Relaxed point defects in W2SeS3 (P63/mmc)

Each is one defect in a periodic cell, named by the atoms that it adds and removes. Nearby atoms may have rearranged, and its site needn't be the most stable one. Unless it was free, the lattice is the bulk crystal's, which may come from another functional.

One Se vacancy (S84Se27W56, charge -2), relaxed in r2SCAN+rVV10:
167
Lattice="-6.4009 0 12.6979 -9.6013 -5.5433 -12.6979 -3.2004 -16.6299 0" pbc="T T T"
S -11.208 -10.161 -11.104
S -9.605 -7.36 -11.103
S -11.282 -15.852 -11.043
W -9.606 -9.227 -9.557
W -12.687 -20.21 -9.48
W -11.259 -17.721 -9.488
W -12.838 -14.816 -9.503
W -9.635 -14.849 -9.546
W -11.236 -12.002 -9.547
W -11.161 -6.409 -9.544
W -8.03 -6.425 -9.547
S -14.357 -21.209 -7.982
S -9.613 -18.472 -7.956
S -11.216 -15.775 -7.986
S -12.803 -12.936 -7.981
S -11.2 -10.154 -8.002
S -8.016 -10.168 -8.008
S -9.606 -7.377 -8.005
S -8.008 -4.622 -7.952
Se -9.617 -12.958 -7.866
Se -12.826 -18.469 -7.685
Se -15.997 -20.327 -4.869
Se -12.796 -14.785 -4.867
Se -6.399 -14.783 -4.869
Se -9.598 -9.239 -4.872
Se -6.397 -3.696 -4.866
S -12.798 -20.326 -4.725
S -14.399 -17.555 -4.725
S -11.197 -17.554 -4.724
S -7.997 -17.555 -4.73
S -9.598 -14.783 -4.729
S -14.4 -12.014 -4.732
S -11.196 -12.014 -4.733
S -7.998 -12.014 -4.732
S -12.798 -9.239 -4.735
S -6.396 -9.24 -4.731
S -11.199 -6.467 -4.732
S -7.995 -6.468 -4.732
S -4.798 -6.469 -4.73
W -16.001 -18.453 -3.175
W -12.799 -18.479 -3.172
W -9.597 -18.453 -3.172
W -14.423 -15.722 -3.175
W -11.173 -15.72 -3.172
W -8.021 -15.72 -3.174
W -12.799 -12.909 -3.177
W -9.598 -12.936 -3.177
W -6.395 -12.908 -3.175
W -14.375 -10.178 -3.18
W -11.222 -10.178 -3.18
W -7.975 -10.178 -3.179
W -4.82 -10.18 -3.175
W -12.8 -7.393 -3.179
W -9.598 -7.365 -3.178
W -6.398 -7.393 -3.176
W -11.176 -4.635 -3.174
W -8.02 -4.636 -3.174
W -4.774 -4.634 -3.175
W -3.197 -1.848 -3.176
S -14.4 -17.556 -1.618
S -11.198 -17.555 -1.618
S -7.995 -17.555 -1.619
S -16.001 -14.784 -1.622
S -9.596 -14.781 -1.62
S -14.4 -12.012 -1.623
S -11.197 -12.011 -1.624
S -7.997 -12.012 -1.623
S -4.792 -12.015 -1.619
S -12.799 -9.239 -1.626
S -6.398 -9.241 -1.623
S -14.399 -6.468 -1.625
S -11.2 -6.471 -1.623
S -7.997 -6.471 -1.621
S -4.798 -6.47 -1.621
S -9.598 -3.697 -1.619
S -3.196 -3.695 -1.622
S -1.596 -0.923 -1.624
Se -16.001 -20.327 -1.483
Se -12.799 -14.783 -1.483
Se -6.394 -14.781 -1.481
Se -9.599 -9.24 -1.487
Se -3.198 -9.243 -1.481
Se -6.396 -3.698 -1.481
Se -12.823 -18.483 1.464
Se -16.034 -12.968 1.459
Se -9.583 -12.935 1.466
Se -12.81 -7.373 1.463
Se -6.387 -7.407 1.472
Se -3.188 -1.809 1.463
S -17.604 -21.159 1.609
S -16.087 -18.527 1.608
S -9.599 -18.468 1.598
S -14.434 -15.724 1.594
S -11.205 -15.706 1.594
S -7.971 -15.677 1.62
S -12.813 -12.943 1.59
S -14.415 -10.166 1.589
S -11.204 -10.162 1.594
S -7.992 -10.169 1.617
S -9.6 -7.392 1.602
S -3.21 -7.429 1.621
S -11.209 -4.618 1.611
S -7.998 -4.619 1.602
S -4.796 -4.615 1.599
S -4.714 -15.571 1.656
S -6.297 -12.903 1.657
S -4.775 -10.261 1.652
W -11.185 -17.539 3.147
W -12.817 -14.792 3.141
W -14.397 -12.009 3.138
W -11.233 -12 3.143
W -12.812 -9.266 3.141
W -6.396 -3.688 3.15
W -3.197 -3.704 3.147
W -15.994 -20.333 3.191
W -14.457 -17.554 3.151
W -8.022 -17.523 3.153
W -9.605 -14.809 3.155
W -6.385 -14.734 3.193
W -7.968 -11.997 3.174
W -6.396 -9.276 3.176
W -9.605 -9.239 3.154
W -11.177 -6.452 3.157
W -8.021 -6.455 3.153
W -4.772 -6.449 3.159
W -9.604 -3.727 3.157
W -4.804 -11.998 3.313
S -14.422 -15.715 4.692
S -11.217 -15.706 4.7
S -8.002 -15.696 4.715
S -12.817 -12.942 4.689
S -11.215 -10.165 4.696
S -8.016 -10.158 4.718
S -9.601 -7.395 4.707
S -11.185 -4.631 4.73
S -7.993 -4.617 4.704
S -4.794 -4.604 4.704
S -6.402 -1.84 4.701
Se -12.813 -18.473 4.836
Se -9.617 -12.932 4.843
S -6.432 -12.922 4.771
S -4.827 -10.139 4.776
Se -12.813 -7.392 4.834
Se -6.402 -7.385 4.848
Se -3.187 -1.822 4.836
Se -9.598 -9.241 7.83
Se -6.399 -3.697 7.826
S -11.2 -17.554 7.966
S -9.597 -14.783 7.964
S -11.199 -12.012 7.964
S -7.998 -12.012 7.965
S -6.399 -9.24 7.968
S -7.997 -6.471 7.966
S -9.599 -3.694 7.967
S -4.797 -0.924 7.963
W -11.174 -15.719 9.52
W -8.022 -15.719 9.52
W -9.599 -12.936 9.516
W -7.977 -10.18 9.522
W -9.598 -7.366 9.523
W -6.399 -7.394 9.522
W -8.022 -4.636 9.52
W -6.398 -1.821 9.518
S -9.598 -14.777 11.075
S -8.005 -12.016 11.077
S -7.997 -6.469 11.077
Se -6.397 -3.696 11.21
